Relaxed crystal structures

ThNBr (P4/nmm), relaxed in vdW-DF-cx:
{"group": "P4/nmm", "origin": 2, "cell": {"a": 4.088, "c": 7.417}, "sites": [["Th", "2c", 0.25, 0.25, 0.1547], ["N", "2a", 0.75, 0.25, 0], ["Br", "2c", 0.25, 0.25, 0.6301]]}

YOI (P4/nmm), relaxed in vdW-DF-cx:
{"group": "P4/nmm", "origin": 2, "cell": {"a": 3.908, "c": 9.105}, "sites": [["Y", "2c", 0.25, 0.25, 0.1193], ["O", "2a", 0.75, 0.25, 0], ["I", "2c", 0.25, 0.25, 0.6743]]}

CaHI (P4/nmm), relaxed in vdW-DF-cx:
{"group": "P4/nmm", "origin": 2, "cell": {"a": 3.987, "c": 8.627}, "sites": [["Ca", "2c", 0.25, 0.25, 0.1391], ["H", "2a", 0.75, 0.25, 0], ["I", "2c", 0.25, 0.25, 0.6799]]}

BaI2 (P4/nmm), relaxed in vdW-DF-cx:
{"group": "P4/nmm", "origin": 2, "cell": {"a": 5.336, "c": 8.842}, "sites": [["Ba", "2c", 0.25, 0.25, 0.2466], ["I", "2a", 0.75, 0.25, 0], ["I", "2c", 0.25, 0.25, 0.6371]]}

LaOI (P4/nmm), relaxed in vdW-DF-cx:
{"group": "P4/nmm", "origin": 2, "cell": {"a": 4.131, "c": 8.989}, "sites": [["La", "2c", 0.25, 0.25, 0.1317], ["O", "2a", 0.75, 0.25, 0], ["I", "2c", 0.25, 0.25, 0.6634]]}
